Relaxed point defects in Mg2GeSiN4 (Pmn21)

Each is one defect in a periodic cell, named by the atoms that it adds and removes. Nearby atoms may have rearranged, and its site needn't be the most stable one. Unless it was free, the lattice is the bulk crystal's, which may come from another functional.

Mn in place of one Ge atom (Ge7Mg16MnN32Si8, charge +3, atomic moments summing to 1.8 μB), loosely relaxed in r2SCAN:
64
Lattice="6.137 5.7014 -5.0826 6.137 -5.7014 -5.0826 -6.137 5.7014 -5.0826" pbc="T T T"
Mg 4.614 4.736 -12.718
N 4.602 6.835 -12.311
N 3.067 3.551 -12.085
N 6.139 3.648 -11.945
Mg 1.547 0.932 -10.165
Mg 10.731 0.931 -10.165
Mg 4.612 0.958 -10.177
Mg 7.666 0.959 -10.176
Ge 3.069 3.722 -10.219
Si 6.139 3.751 -10.206
Mg 1.536 6.656 -10.183
Mg 4.614 6.651 -10.151
N 1.474 4.642 -9.715
N 4.667 4.64 -9.745
N 6.139 2.152 -9.531
N 0.002 7.855 -9.537
N 3.056 2.05 -9.416
N 9.222 2.05 -9.416
N 0.002 2.196 -9.393
N 3.074 7.747 -9.403
Mg 4.609 -0.956 -7.651
Mg 7.67 -0.956 -7.651
Mn 0.002 1.961 -7.659
Si 3.099 1.984 -7.693
Ge 6.139 1.998 -7.673
Si 9.18 1.983 -7.693
Si 3.07 7.634 -7.659
Ge 0.003 7.68 -7.669
Mg 1.527 -0.965 -7.635
Mg 4.607 4.75 -7.637
Mg -1.55 4.755 -7.636
Mg 1.554 4.755 -7.636
N 1.54 1.134 -7.229
N 4.52 1.061 -7.195
N 7.759 1.061 -7.195
N -1.596 6.766 -7.185
N 1.602 6.766 -7.184
N 4.538 6.768 -7.162
N 3.075 -2.15 -7.003
N -3.058 3.557 -6.991
N 3.062 3.557 -6.992
N 0.002 3.517 -6.887
N 6.139 3.658 -6.862
N 6.139 -2.06 -6.83
Ge 3.072 -1.979 -5.136
Si 6.139 -1.875 -5.106
Mg 1.527 0.95 -5.068
Mg 4.605 0.955 -5.101
Ge -3.078 3.715 -5.131
Si 0.002 3.724 -5.085
Ge 3.082 3.715 -5.131
Si 6.138 3.761 -5.131
N 1.473 -1.061 -4.662
N -1.452 4.618 -4.683
N 1.455 4.618 -4.684
N 4.666 -1.059 -4.633
N -4.669 4.634 -4.63
N 4.672 4.634 -4.63
N 0.002 2.135 -4.423
N 3.067 2.046 -4.32
Mg 1.534 -0.952 -2.555
Si 3.072 1.932 -2.577
Ge 0.003 1.969 -2.56
N 1.604 1.066 -2.079

Mn in place of one Ge atom (Ge7Mg16MnN32Si8, charge +1, atomic moments summing to 1.9 μB), loosely relaxed in r2SCAN:
64
Lattice="6.137 5.7014 -5.0826 6.137 -5.7014 -5.0826 -6.137 5.7014 -5.0826" pbc="T T T"
Mg 4.611 4.727 -12.712
N 4.575 6.809 -12.298
N 3.067 3.556 -12.089
N 6.139 3.652 -11.95
Mg 4.613 0.963 -10.177
Mg 7.665 0.963 -10.178
Ge 3.072 3.716 -10.227
Si 6.139 3.753 -10.219
Mg 1.537 6.667 -10.166
Mg 4.613 6.667 -10.157
Mg 1.543 0.952 -10.148
Mg 10.735 0.952 -10.147
N 1.474 4.642 -9.715
N 4.67 4.644 -9.739
N 6.139 2.154 -9.536
N 0.002 7.85 -9.545
N 3.073 2.051 -9.418
N 9.204 2.051 -9.418
N 0.002 2.183 -9.436
N 3.078 7.741 -9.407
Mn 0.002 1.962 -7.658
Si 3.091 1.977 -7.692
Ge 6.139 1.998 -7.676
Si 9.188 1.977 -7.692
Si 3.072 7.648 -7.67
Ge 0.002 7.691 -7.681
Mg 1.53 -0.975 -7.629
Mg 4.608 -0.969 -7.635
Mg 7.67 -0.968 -7.635
Mg -1.548 4.737 -7.63
Mg 1.552 4.737 -7.63
Mg 4.607 4.749 -7.63
N 1.567 1.108 -7.215
N 4.526 1.06 -7.188
N 7.752 1.06 -7.189
N -1.597 6.764 -7.187
N 1.602 6.765 -7.188
N 4.539 6.771 -7.159
N 3.073 -2.145 -7.006
N -3.072 3.558 -6.994
N 3.076 3.557 -6.994
N 0.002 3.558 -6.885
N 6.139 3.658 -6.866
N 6.139 -2.054 -6.835
Ge 3.068 -1.985 -5.145
Si 6.139 -1.902 -5.111
Mg 1.528 0.966 -5.075
Mg 4.605 0.966 -5.083
Ge -3.076 3.703 -5.131
Si 0.002 3.721 -5.103
Ge 3.08 3.703 -5.131
Si 6.139 3.75 -5.131
N 1.47 -1.057 -4.655
N -1.453 4.623 -4.673
N 1.456 4.623 -4.673
N 4.667 -1.06 -4.633
N -4.669 4.635 -4.635
N 4.672 4.634 -4.635
N 0.002 2.136 -4.43
N 3.063 2.04 -4.325
Si 3.071 1.947 -2.588
Ge 0.003 1.983 -2.568
Mg 1.534 -0.952 -2.548
N 1.604 1.07 -2.077

Mn in place of one Ge atom (Ge7Mg16MnN32Si8, charge -1, atomic moments summing to 3.7 μB), loosely relaxed in r2SCAN:
64
Lattice="6.137 5.7014 -5.0826 6.137 -5.7014 -5.0826 -6.137 5.7014 -5.0826" pbc="T T T"
Mg 4.595 4.736 -12.71
N 4.412 6.696 -12.263
N 3.068 3.542 -12.078
N 6.139 3.655 -11.95
Mg 4.611 0.956 -10.173
Mg 7.667 0.956 -10.173
Ge 3.076 3.709 -10.216
Si 6.139 3.756 -10.217
Mg 1.538 6.672 -10.177
Mg 4.6 6.666 -10.207
Mg 1.536 0.971 -10.114
Mg 10.743 0.971 -10.114
N 1.475 4.649 -9.741
N 4.677 4.64 -9.719
N 6.139 2.155 -9.552
N 0.002 2.179 -9.546
N 0.002 7.852 -9.539
N 3.095 2.052 -9.404
N 9.183 2.051 -9.404
N 3.075 7.743 -9.402
Mn 0.003 1.944 -7.664
Si 3.095 1.929 -7.663
Si 9.184 1.929 -7.662
Ge 6.139 2.009 -7.682
Si 3.076 7.646 -7.668
Ge 0.002 7.688 -7.674
Mg 1.547 -0.966 -7.628
Mg 4.595 -0.945 -7.613
Mg 7.683 -0.945 -7.613
Mg -1.531 4.716 -7.64
Mg 1.535 4.716 -7.639
Mg 4.601 4.754 -7.621
N 1.731 0.994 -7.18
N 4.583 1.081 -7.183
N 7.696 1.081 -7.183
N -1.603 6.763 -7.187
N 1.608 6.764 -7.187
N 4.541 6.773 -7.162
N 3.073 -2.159 -6.995
N -3.082 3.549 -6.997
N 3.086 3.549 -6.997
N 6.139 -2.033 -6.873
N 0.002 3.724 -6.861
N 6.139 3.678 -6.87
Si 0.002 3.769 -5.153
Ge 3.064 -1.993 -5.133
Si 6.139 -1.935 -5.137
Mg 1.541 0.965 -5.125
Mg 4.603 0.97 -5.094
Ge -3.064 3.708 -5.134
Ge 3.068 3.707 -5.134
Si 6.139 3.754 -5.136
N 4.664 -1.052 -4.659
N 1.463 -1.062 -4.637
N -4.671 4.628 -4.641
N -1.473 4.636 -4.623
N 1.476 4.636 -4.623
N 4.674 4.628 -4.641
N 0.002 2.153 -4.467
N 3.065 2.041 -4.319
Si 3.066 1.944 -2.585
Ge 0.002 1.997 -2.595
Mg 1.54 -0.947 -2.539
N 1.601 1.072 -2.079

Mn in place of one Ge atom (Ge7Mg16MnN32Si8, charge -3, atomic moments summing to 3.9 μB), loosely relaxed in r2SCAN:
64
Lattice="6.137 5.7014 -5.0826 6.137 -5.7014 -5.0826 -6.137 5.7014 -5.0826" pbc="T T T"
Mg 4.592 4.737 -12.706
N 4.327 6.654 -12.223
N 3.072 3.528 -12.075
N 6.139 3.658 -11.955
Mg 4.608 0.954 -10.191
Mg 7.67 0.953 -10.191
Ge 3.076 3.712 -10.206
Si 6.139 3.771 -10.224
Mg 1.538 6.669 -10.174
Mg 4.613 6.682 -10.211
Mg 1.53 0.978 -10.129
Mg 10.749 0.979 -10.129
N 1.466 4.649 -9.756
N 0.002 2.159 -9.68
N 4.688 4.647 -9.718
N 6.139 2.162 -9.564
N 0.002 7.86 -9.55
N 3.104 2.045 -9.4
N 9.174 2.045 -9.4
N 3.07 7.746 -9.4
Si 3.107 1.919 -7.655
Si 9.172 1.919 -7.655
Ge 6.14 2.03 -7.69
Mg 1.521 4.693 -7.65
Si 3.081 7.627 -7.667
Ge 0.002 7.661 -7.666
Mg 1.549 -0.964 -7.623
Mg 4.579 -0.927 -7.602
Mg 7.699 -0.927 -7.603
Mn 0.003 1.887 -7.64
Mg -1.518 4.694 -7.65
Mg 4.591 4.765 -7.63
N 4.607 1.098 -7.178
N 7.672 1.098 -7.178
N -1.629 6.737 -7.192
N 1.633 6.737 -7.193
N 4.521 6.759 -7.166
N 1.816 0.952 -7.14
N 3.069 -2.173 -6.991
N -3.087 3.547 -6.999
N 3.09 3.547 -6.999
N 6.139 -1.985 -6.917
N 6.139 3.699 -6.872
N 0.002 3.754 -6.81
Si 6.139 -1.964 -5.175
Ge 3.065 -1.989 -5.122
Mg 1.528 0.98 -5.128
Mg 4.604 0.968 -5.091
Ge -3.06 3.719 -5.128
Ge 3.064 3.719 -5.128
Si 0.001 3.791 -5.13
Si 6.139 3.766 -5.134
N 4.675 -1.051 -4.673
N 1.452 -1.055 -4.635
N -4.678 4.634 -4.635
N 4.681 4.634 -4.635
N -1.482 4.656 -4.59
N 1.485 4.655 -4.591
N 0.002 2.173 -4.448
N 3.07 2.045 -4.317
Si 3.06 1.925 -2.584
Ge 0.002 2.001 -2.568
Mg 1.55 -0.936 -2.547
N 1.62 1.057 -2.083

Mn in place of one Ge atom (Ge7Mg16MnN32Si8, charge -2, atomic moments summing to 4.5 μB), loosely relaxed in r2SCAN:
64
Lattice="6.137 5.7014 -5.0826 6.137 -5.7014 -5.0826 -6.137 5.7014 -5.0826" pbc="T T T"
Mg 4.591 4.74 -12.71
N 4.33 6.655 -12.221
N 3.073 3.535 -12.073
N 6.139 3.653 -11.954
Mg 4.609 0.954 -10.179
Mg 7.669 0.954 -10.179
Ge 3.075 3.707 -10.211
Si 6.139 3.76 -10.22
Mg 1.541 6.667 -10.181
Mg 4.609 6.681 -10.211
Mg 1.529 0.978 -10.119
Mg 10.749 0.978 -10.12
N 1.472 4.645 -9.752
N 0.002 2.15 -9.682
N 4.681 4.638 -9.715
N 6.139 2.156 -9.563
N 0.002 7.853 -9.544
N 3.103 2.05 -9.399
N 9.174 2.05 -9.399
N 3.068 7.749 -9.401
Si 3.105 1.921 -7.653
Si 9.174 1.921 -7.653
Ge 6.139 2.023 -7.69
Si 3.076 7.644 -7.671
Ge 0.002 7.683 -7.678
Mg 1.55 -0.961 -7.628
Mg 4.578 -0.926 -7.605
Mg 7.7 -0.926 -7.605
Mn 0.003 1.884 -7.642
Mg -1.511 4.691 -7.643
Mg 1.515 4.691 -7.643
Mg 4.597 4.76 -7.624
N 4.606 1.096 -7.179
N 7.673 1.096 -7.179
N -1.602 6.757 -7.194
N 1.607 6.757 -7.194
N 4.532 6.771 -7.173
N 1.814 0.953 -7.138
N 3.068 -2.166 -6.99
N -3.086 3.553 -6.997
N 3.09 3.553 -6.997
N 6.139 -1.99 -6.915
N 6.139 3.691 -6.874
N 0.002 3.749 -6.807
Si 6.139 -1.976 -5.17
Ge 3.065 -1.994 -5.129
Mg 1.533 0.98 -5.128
Mg 4.6 0.966 -5.099
Ge -3.061 3.713 -5.133
Ge 3.064 3.714 -5.133
Si 0.002 3.786 -5.131
Si 6.139 3.76 -5.139
N 4.667 -1.056 -4.67
N 1.459 -1.063 -4.632
N -4.672 4.627 -4.642
N 4.675 4.627 -4.642
N -1.492 4.65 -4.596
N 1.494 4.65 -4.596
N 0.002 2.167 -4.439
N 3.073 2.047 -4.318
Si 3.066 1.942 -2.588
Ge 0.003 2.015 -2.573
Mg 1.544 -0.941 -2.541
N 1.61 1.069 -2.09

Mn in place of one Ge atom (Ge7Mg16MnN32Si8, atomic moments summing to 2.8 μB), loosely relaxed in r2SCAN:
64
Lattice="6.137 5.7014 -5.0826 6.137 -5.7014 -5.0826 -6.137 5.7014 -5.0826" pbc="T T T"
Mg 4.597 4.745 -12.708
N 4.474 6.789 -12.29
N 3.068 3.553 -12.085
N 6.139 3.663 -11.956
Mg 4.619 0.959 -10.178
Mg 7.66 0.959 -10.179
Ge 3.076 3.713 -10.221
Si 6.139 3.761 -10.224
Mg 1.532 6.663 -10.168
Mg 4.601 6.676 -10.187
Mg 1.546 0.966 -10.127
Mg 10.732 0.966 -10.127
N 1.471 4.636 -9.722
N 4.673 4.652 -9.738
N 0.002 2.157 -9.488
N 6.139 2.163 -9.546
N 0.002 7.855 -9.545
N 3.099 2.053 -9.414
N 9.179 2.053 -9.414
N 3.071 7.743 -9.405
Si 3.112 1.958 -7.679
Ge 6.14 2.006 -7.679
Si 9.167 1.959 -7.679
Si 3.072 7.647 -7.669
Ge 0.002 7.695 -7.681
Mg 1.544 -0.956 -7.626
Mg 4.609 -0.96 -7.627
Mg 7.669 -0.96 -7.628
Mn 0.002 1.922 -7.645
Mg -1.536 4.709 -7.627
Mg 1.54 4.709 -7.627
Mg 4.606 4.759 -7.632
N 1.669 1.086 -7.208
N 4.567 1.069 -7.186
N 7.714 1.069 -7.186
N -1.595 6.76 -7.191
N 1.6 6.76 -7.191
N 4.535 6.773 -7.156
N 3.073 -2.149 -7.003
N -3.09 3.559 -6.996
N 3.094 3.558 -6.996
N 0.002 3.594 -6.866
N 6.139 3.674 -6.869
N 6.139 -2.051 -6.847
Ge 3.065 -1.989 -5.139
Si 6.138 -1.941 -5.115
Mg 1.541 0.975 -5.105
Mg 4.609 0.962 -5.085
Ge -3.076 3.707 -5.133
Si 0.002 3.726 -5.125
Ge 3.079 3.706 -5.134
Si 6.139 3.758 -5.134
N 1.467 -1.05 -4.655
N -1.458 4.625 -4.654
N 1.461 4.625 -4.655
N 4.668 -1.066 -4.639
N -4.67 4.636 -4.633
N 4.673 4.636 -4.633
N 0.002 2.134 -4.439
N 3.069 2.042 -4.322
Si 3.07 1.946 -2.586
Ge 0.002 1.984 -2.574
Mg 1.535 -0.942 -2.549
N 1.607 1.072 -2.072

Mn in place of one Ge atom (Ge7Mg16MnN32Si8, charge +2, atomic moments summing to 1.1 μB), loosely relaxed in r2SCAN:
64
Lattice="6.137 5.7014 -5.0826 6.137 -5.7014 -5.0826 -6.137 5.7014 -5.0826" pbc="T T T"
Mg 4.614 4.716 -12.71
N 4.602 6.832 -12.311
N 3.064 3.557 -12.092
N 6.139 3.649 -11.948
Mg 1.547 0.93 -10.167
Mg 10.731 0.93 -10.167
Mg 4.613 0.961 -10.181
Mg 7.666 0.961 -10.181
Ge 3.068 3.724 -10.236
Si 6.139 3.753 -10.221
Mg 1.539 6.673 -10.166
Mg 4.615 6.66 -10.137
N 1.473 4.645 -9.712
N 4.666 4.64 -9.741
N 6.139 2.154 -9.533
N 0.002 7.848 -9.544
N 3.055 2.052 -9.418
N 9.223 2.053 -9.418
N 0.002 2.197 -9.394
N 3.081 7.74 -9.408
Mn 0.002 1.96 -7.66
Si 3.097 1.983 -7.695
Ge 6.139 1.997 -7.675
Si 9.182 1.982 -7.694
Si 3.073 7.648 -7.671
Ge 0.003 7.691 -7.681
Mg 1.527 -0.985 -7.627
Mg 4.609 -0.968 -7.639
Mg 7.669 -0.968 -7.639
Mg 4.606 4.749 -7.635
Mg -1.551 4.758 -7.635
Mg 1.555 4.758 -7.635
N 1.54 1.13 -7.229
N 4.519 1.061 -7.193
N 7.76 1.061 -7.193
N -1.598 6.77 -7.186
N 1.603 6.77 -7.185
N 4.54 6.768 -7.16
N 3.078 -2.144 -7.01
N -3.056 3.555 -6.991
N 3.06 3.555 -6.991
N 0.002 3.517 -6.887
N 6.139 3.657 -6.864
N 6.139 -2.057 -6.829
Ge 3.073 -1.977 -5.154
Si 6.139 -1.871 -5.116
Mg 1.526 0.959 -5.054
Mg 4.603 0.972 -5.083
Ge -3.076 3.7 -5.123
Si 0.002 3.715 -5.08
Ge 3.08 3.7 -5.124
Si 6.138 3.745 -5.127
N 1.474 -1.061 -4.659
N -1.449 4.62 -4.683
N 1.453 4.62 -4.683
N 4.667 -1.056 -4.63
N -4.668 4.632 -4.631
N 4.671 4.632 -4.631
N 0.002 2.132 -4.424
N 3.059 2.039 -4.326
Mg 1.535 -0.953 -2.553
Si 3.069 1.946 -2.588
Ge 0.003 1.979 -2.562
N 1.603 1.066 -2.078
